Relaxed structures from a DFT study of interstitial H near the interface of orthorhombic Hf0.5Zr0.5O2(100) on amorphous SiO2

They can include metastable forms and reference structures, such as a clean host or a free molecule. Learned potentials proposed many of the starting structures, and made any amorphous part.

A periodic cell (HHf50O348Si74Zr50, net moment 1 μB), relaxed in HSE06:
523
Lattice="11.3553 11.343 0 -11.2586 11.343 0 0 0 25.8547" pbc="T T T"
O -1.612 7.978 0.023
O -1.564 19.323 0.024
O -0.1 10.249 0.059
O -0.052 21.592 0.059
O 2.887 5.997 0.165
O -6.347 7.645 0.243
O 4.96 7.645 0.242
O -4.511 12.406 0.183
O 6.796 12.405 0.184
O 2.935 17.34 0.164
O 0.353 6.779 0.324
O -4.034 8.844 0.262
O 7.273 8.845 0.26
O -1.942 13.228 0.286
O 9.365 13.228 0.287
O 0.401 18.123 0.323
O -8.851 10.92 0.381
O 2.456 10.92 0.382
O -6.353 15.478 0.413
O 4.954 15.477 0.413
Zr -2.188 4.121 0.961
Hf 1.1 4.971 0.962
Zr -8.844 13.173 0.962
Zr 2.463 13.173 0.963
Zr -2.139 15.465 0.96
Hf 1.148 16.315 0.962
Hf -7.744 9.293 1.066
Hf 3.563 9.293 1.066
Zr -0.009 8.588 1.211
Zr 0.039 19.932 1.211
Zr 4.651 5.839 1.307
Zr -4.47 10.687 1.289
Zr 6.837 10.686 1.29
Zr 4.699 17.181 1.307
Hf -3.077 7.395 1.409
Hf -0.795 11.944 1.444
Hf 10.512 11.944 1.444
Hf -5.342 14.125 1.371
Hf 5.964 14.125 1.371
Hf -3.028 18.738 1.409
O -2.514 10.748 1.757
O 8.793 10.748 1.757
O -7.015 12.96 1.79
O 4.292 12.96 1.791
O -0.394 3.71 1.851
O -4.714 6.205 1.879
O 1.863 8.459 1.893
O -0.345 15.054 1.85
O -4.665 17.549 1.879
O 1.911 19.802 1.893
O 2.018 3.406 2.448
O -5.986 10.091 2.411
O 5.32 10.091 2.412
O -3.568 14.671 2.438
O 2.066 14.749 2.449
O 7.738 14.67 2.438
O 0.932 1.091 2.464
O 0.98 12.434 2.464
O -2.417 5.611 2.594
O -1.401 7.93 2.568
O -2.369 16.955 2.594
O -1.353 19.274 2.569
O 3.203 5.587 2.661
O -7.151 7.92 2.668
O 4.156 7.919 2.667
O -0.277 10.23 2.697
O 3.251 16.93 2.661
O -0.228 21.574 2.698
O -4.782 12.368 2.754
O 6.524 12.367 2.754
O 0.708 6.154 2.939
O 0.756 17.498 2.938
O -3.818 8.697 2.962
O 7.488 8.699 2.961
O -8.29 10.749 3.033
O 3.016 10.749 3.034
O -5.963 15.394 3.005
O 5.343 15.394 3.005
O -1.512 1.631 3.108
O -1.464 12.975 3.108
Zr 0.258 2.85 3.623
Zr 2.423 7.329 3.623
Zr -6.665 11.855 3.62
Zr 4.641 11.854 3.621
Zr 0.306 14.193 3.623
Zr 2.472 18.672 3.623
Zr -4.246 5.12 3.659
Zr -2.038 9.697 3.73
Zr 9.269 9.697 3.73
Zr -4.198 16.463 3.659
Hf 3.432 4.082 4.023
Hf -0.998 6.302 4.023
Hf -5.654 8.595 3.968
Hf 5.653 8.596 3.968
Hf -10.048 10.884 3.988
Hf 1.259 10.884 3.988
Hf -3.306 13.159 4.027
Hf 8.001 13.159 4.027
Hf 3.48 15.425 4.023
Hf -0.95 17.646 4.023
O -0.954 4.25 4.528
O -5.466 6.542 4.479
O 5.841 6.542 4.479
O 1.263 8.801 4.509
O -3.194 11.11 4.535
O 8.113 11.11 4.535
O -7.74 13.34 4.47
O 3.567 13.34 4.471
O -0.906 15.593 4.528
O 1.312 20.144 4.509
O 0.518 1.286 5.03
O -6.233 10.35 5.031
O 5.074 10.35 5.031
O 0.566 12.63 5.03
O 2.762 5.821 5.122
O -1.727 8.098 5.059
O -3.952 14.908 5.062
O 7.354 14.908 5.063
O 2.81 17.164 5.122
O -1.679 19.441 5.059
O 1.689 3.554 5.235
O -2.826 5.829 5.226
O 1.737 14.897 5.236
O -2.777 17.172 5.225
O -7.348 8.084 5.27
O 3.959 8.084 5.27
O -0.582 10.381 5.277
O -5.053 12.642 5.348
O 6.254 12.642 5.349
O -0.534 21.724 5.277
O 0.198 6.542 5.716
O -4.328 8.832 5.666
O 6.979 8.832 5.666
O -8.82 11.1 5.714
O 2.487 11.1 5.714
O -6.562 15.616 5.713
O 4.745 15.616 5.713
O 0.246 17.885 5.715
O -2.075 13.379 5.755
O 9.232 13.379 5.755
Zr -2.193 4.088 6.303
Zr 4.58 6.35 6.286
Zr 0.082 8.636 6.274
Zr -4.445 10.893 6.291
Zr 6.862 10.893 6.291
Zr -8.945 13.148 6.287
Zr 2.362 13.148 6.287
Zr -2.145 15.431 6.303
Zr 4.628 17.693 6.286
Zr 0.131 19.979 6.274
Hf -3.18 7.435 6.594
Hf -7.651 9.687 6.615
Hf 3.656 9.688 6.615
Hf -0.888 11.983 6.613
Hf 10.419 11.983 6.613
Hf -3.132 18.778 6.594
Hf 1.369 5.142 6.66
Hf -5.396 14.23 6.667
Hf 5.911 14.23 6.667
Hf 1.417 16.486 6.66
O -4.877 6.255 7.115
O 1.927 8.582 7.137
O -4.828 17.598 7.114
O 1.975 19.925 7.137
O -0.358 4 7.175
O -2.626 10.856 7.183
O 8.681 10.856 7.183
O -7.121 13.107 7.193
O 4.185 13.107 7.194
O -0.309 15.343 7.175
O 0.83 1.146 7.593
O -1.41 7.97 7.641
O 0.878 12.489 7.593
O -1.361 19.313 7.641
O 3.149 5.675 7.691
O -5.897 10.25 7.653
O 5.41 10.25 7.653
O -3.629 14.792 7.72
O 7.678 14.792 7.72
O 3.197 17.019 7.691
O -2.53 5.704 7.844
O -0.27 10.23 7.829
O -2.482 17.047 7.844
O -0.221 21.573 7.829
O 1.991 3.409 7.94
O -7.033 7.997 7.871
O 4.274 7.997 7.871
O 2.039 14.752 7.94
O -4.735 12.52 7.988
O 6.571 12.519 7.989
O 0.763 6.289 8.337
O -3.781 8.591 8.319
O 7.526 8.591 8.319
O 0.812 17.633 8.337
O -1.529 1.777 8.42
O -8.232 10.841 8.369
O 3.075 10.841 8.369
O -1.48 13.12 8.42
O -6.009 15.324 8.418
O 5.298 15.324 8.418
Zr -4.362 5.235 8.913
Zr 2.505 7.447 8.881
Zr -2.078 9.752 8.886
Zr 9.229 9.752 8.886
Zr -4.314 16.578 8.913
Zr 2.554 18.79 8.881
Zr 0.183 2.897 8.95
Zr -6.511 11.997 8.963
Zr 4.795 11.997 8.963
Zr 0.231 14.24 8.95
Hf -10.08 10.836 9.147
Hf 1.227 10.837 9.147
Hf -1.091 6.434 9.18
Hf -1.042 17.777 9.18
Hf -5.597 8.722 9.288
Hf 5.71 8.722 9.288
Hf 3.43 4.053 9.35
Hf -3.32 13.286 9.353
Hf 7.986 13.286 9.353
Hf 3.478 15.396 9.351
O -5.594 6.63 9.685
O 5.713 6.63 9.684
O 1.222 8.786 9.655
O 1.27 20.129 9.656
O -0.982 4.374 9.828
O -0.933 15.717 9.828
O -2.993 11.298 9.977
O 8.314 11.298 9.977
O -7.712 13.329 9.997
O 3.595 13.329 9.997
O 0.65 1.232 10.099
O 0.698 12.575 10.1
O -1.697 8.174 10.229
O -6.13 10.487 10.243
O 5.176 10.486 10.243
O -1.648 19.517 10.229
O 2.739 5.844 10.253
O 2.787 17.188 10.253
O -2.885 5.991 10.399
O -0.583 10.396 10.363
O -3.947 15.068 10.409
O 7.36 15.068 10.41
O -2.836 17.334 10.399
O -0.534 21.739 10.363
O -7.406 8.22 10.547
O 3.9 8.219 10.546
O 1.615 3.56 10.627
O -5.053 12.816 10.635
O 6.254 12.816 10.635
O 1.663 14.903 10.627
O -4.274 8.982 10.937
O 7.033 8.982 10.937
O 0.017 6.575 11.008
O -6.587 15.671 11.046
O 4.72 15.672 11.046
O 0.065 17.918 11.009
O -2.138 2.234 11.14
O -9.03 10.865 11.117
O 2.278 10.865 11.117
O -2.089 13.577 11.14
Zr 4.463 6.425 11.444
Zr 0.132 8.685 11.444
Zr 4.511 17.769 11.444
Zr 0.18 20.028 11.445
Zr -2.258 4.299 11.493
Zr -9.078 12.911 11.512
Zr 2.229 12.911 11.512
Zr -2.21 15.641 11.493
Zr -4.564 10.986 11.684
Zr 6.742 10.986 11.684
Hf -1.274 11.773 11.664
Hf 10.032 11.773 11.664
Hf 1.235 5.283 11.849
Hf -3.068 7.581 11.83
Hf -3.02 18.923 11.83
Hf 1.283 16.626 11.85
O 6.39 6.407 12.15
Hf -5.349 14.411 12.109
Hf 5.958 14.412 12.11
O -4.917 6.408 12.15
O 1.821 8.265 12.287
Hf -7.953 9.523 12.314
Hf 3.354 9.523 12.312
O 1.869 19.608 12.288
O -0.439 4.011 12.516
O -0.391 15.353 12.517
O 0.273 1.503 12.596
O -2.852 11.151 12.596
O 8.455 11.151 12.596
O 0.322 12.846 12.597
O 3.008 5.84 12.826
O 3.056 17.184 12.827
O -1.413 8.208 12.879
O -0.345 10.353 12.942
O -1.365 19.551 12.879
O -0.298 21.696 12.942
O -2.524 5.83 12.987
O -7.795 12.355 12.969
O 3.512 12.357 12.97
O -2.475 17.173 12.987
O -6.141 10.419 13.081
O 5.166 10.42 13.081
O -5.18 12.635 13.136
O 6.127 12.635 13.136
O -6.684 7.768 13.176
O 4.623 7.768 13.174
O -3.804 15.182 13.225
O 7.503 15.183 13.226
O 1.892 3.294 13.271
O 1.941 14.638 13.272
Si 0.281 2.886 13.409
Si 0.33 14.229 13.41
O -4.013 8.317 13.521
O 7.294 8.317 13.521
Si -5.194 7.27 13.563
Si 6.113 7.27 13.563
O -6.729 14.782 13.568
O 4.579 14.783 13.568
O 0.805 5.869 13.768
Si -6.472 11.873 13.781
Si 4.835 11.874 13.781
O 0.853 17.212 13.769
Si -0.973 9.301 14.019
Si -0.926 20.644 14.019
Si -3.492 5.184 14.141
Si -3.443 16.527 14.141
O -8.597 9.879 14.179
O 2.711 9.879 14.177
Si 2.279 6.144 14.317
Si 2.327 17.488 14.318
Si 3.164 3.528 14.381
Si 3.214 14.872 14.382
O -4.814 6.055 14.608
O -4.766 17.398 14.607
O 0.307 8.746 14.815
O 0.353 20.09 14.816
O -0.271 2.682 14.862
O -0.222 14.025 14.863
O -2.102 9.611 15.134
O 9.202 9.611 15.133
O 2.896 4.908 15.166
O 2.531 7.461 15.191
Si 1.876 8.948 15.178
O 2.945 16.253 15.166
O 2.577 18.805 15.193
Si 1.922 20.292 15.18
O -6.505 12.028 15.407
O 4.803 12.029 15.408
O -2.619 5.007 15.485
O -8.396 13.716 15.477
O 2.913 13.718 15.479
O -2.57 16.35 15.483
O -10.907 11.645 15.989
O 0.402 11.645 15.991
Si -0.251 1.777 16.197
Si -0.203 13.119 16.198
Si -7.161 13.184 16.369
Si 4.148 13.185 16.369
O -1.791 7.364 16.459
O -6.203 14.497 16.54
O 5.109 14.497 16.541
O -1.745 18.708 16.458
Si -2.09 8.953 16.63
O -1.756 12.933 16.598
O 9.553 12.935 16.599
Si -2.046 20.296 16.629
Si -1.906 5.779 16.73
O 1.787 9.562 16.695
Si -1.859 17.123 16.729
O 1.831 20.907 16.697
O -0.513 5.021 17.058
O -0.467 16.364 17.06
Si 0.55 10.499 17.152
Si 0.593 21.844 17.152
O 0.537 2.646 17.307
O 0.582 13.988 17.31
O -3.772 14.411 17.337
O 7.539 14.41 17.343
O -3.513 9.155 17.432
O 7.79 9.155 17.431
O -0.851 9.688 17.392
O -0.808 21.032 17.392
Si -5.231 14.922 17.758
Si 6.079 14.923 17.761
O -7.593 12.746 17.874
O 3.717 12.747 17.875
Si -2.563 13.512 17.866
Si 8.749 13.511 17.87
Si -0.228 3.818 18.119
O -2.689 5.574 18.111
Si -0.184 15.161 18.121
O -2.645 16.918 18.109
O -5.177 16.497 18.154
O 6.134 16.498 18.155
O -10.46 11.333 18.511
O 0.859 11.326 18.512
O -1.571 3.099 18.707
O -3.163 12.277 18.697
O 8.154 12.275 18.702
O -1.529 14.442 18.705
Si -4.225 8.917 18.899
Si 7.076 8.916 18.897
Si -3.982 5.81 19.009
Si -3.938 17.153 19.008
O -5.714 14.09 19.053
O 5.595 14.091 19.055
O -5.837 9.06 19.191
O 5.463 9.061 19.19
O 0.658 4.331 19.339
O -3.998 7.381 19.297
O 7.302 7.381 19.294
Si -7.02 13.19 19.344
Si 4.289 13.191 19.345
O 0.701 15.671 19.343
O 1.281 6.891 19.695
O 1.331 18.23 19.694
O -3.51 9.954 19.911
O 7.79 9.952 19.91
Si 0.321 10.935 19.985
Si -2.803 11.398 19.997
Si 8.504 11.392 20.001
Si 0.369 22.276 19.986
O 0.566 9.361 20.067
O -1.232 11.229 20.116
O 10.073 11.212 20.132
O -6.57 11.875 20.138
O 4.739 11.876 20.139
O 0.626 20.703 20.056
O -3.854 5.062 20.427
Si 1.161 5.428 20.378
O -8.212 8.702 20.42
O 3.089 8.709 20.42
O -7.973 14 20.39
O 3.335 14 20.392
O -3.808 16.405 20.425
Si 1.208 16.769 20.379
Si 1.553 8.223 20.576
Si -6.609 8.789 20.615
Si 4.693 8.791 20.614
Si 1.606 19.563 20.573
O 2.629 5.086 20.921
O 2.675 16.427 20.923
O -10.261 11.754 21.153
O 1.044 11.756 21.154
O -6.186 15.689 21.237
O 5.12 15.691 21.237
O -3.269 12.218 21.281
O 8.037 12.212 21.285
Si 3.558 3.894 21.437
O -6.096 7.448 21.366
O 5.204 7.449 21.365
Si 3.607 15.237 21.438
O 0.191 5.518 21.675
O -6.246 9.939 21.7
O 5.059 9.939 21.7
Si -6.577 11.507 21.718
Si 4.73 11.507 21.719
Si -4.68 15.954 21.704
Si 6.628 15.952 21.705
O 0.237 16.863 21.675
O 1.064 7.937 22.097
O 1.112 19.283 22.094
O -4.032 14.595 22.263
O 7.274 14.592 22.261
O -7.996 11.763 22.386
O 3.31 11.764 22.385
Si -4.02 13.001 22.438
Si 7.287 12.998 22.44
O -5.513 12.4 22.54
O 5.794 12.398 22.544
Si -9.569 11.977 22.578
Si 1.737 11.978 22.579
O -4.799 5.763 22.841
Si 0.46 6.619 22.839
O -4.752 17.11 22.838
Si 0.508 17.966 22.838
Si -5.828 7.016 22.905
Si 5.477 7.018 22.904
O 3.341 3.654 23.029
O 3.391 14.996 23.03
H -2.093 9.64 23.107
O 1.377 2.107 23.171
O 1.426 13.452 23.171
O 4.105 6.674 23.666
O -0.895 6.761 23.699
O -10.072 10.902 23.691
O 1.236 10.902 23.692
O 4.154 18.017 23.666
O -0.847 18.109 23.699
O -5.123 8.211 23.764
O 6.182 8.213 23.762
O -3.18 12.743 23.8
O 8.128 12.741 23.801
O 1.629 6.22 23.863
O 1.677 17.567 23.861
Si 2.488 2.836 24.143
Si 2.537 14.179 24.144
Si 2.842 6.939 24.676
Si 2.891 18.283 24.675
O -7.961 13.074 24.979
O 3.345 13.074 24.98
O 2.684 8.465 25.175
O 2.734 19.809 25.175
Si -1.105 6.439 25.289
Si -5.415 8.672 25.266
Si 5.891 8.673 25.265
Si -10.161 11.087 25.277
Si 1.146 11.087 25.278
Si -3.324 13.246 25.301
Si 7.982 13.245 25.302
Si -1.057 17.784 25.288
O 1.861 3.571 25.502
O -0.618 4.797 25.546
O 1.91 14.914 25.503
O -0.569 16.142 25.545
O -6.085 10.096 25.65
O 5.221 10.096 25.65
O -3.81 14.746 25.662
O 7.496 14.745 25.662
O 0.593 1.208 25.797
O -2.654 5.893 25.838
O 0.641 12.551 25.797
O -2.606 17.238 25.837
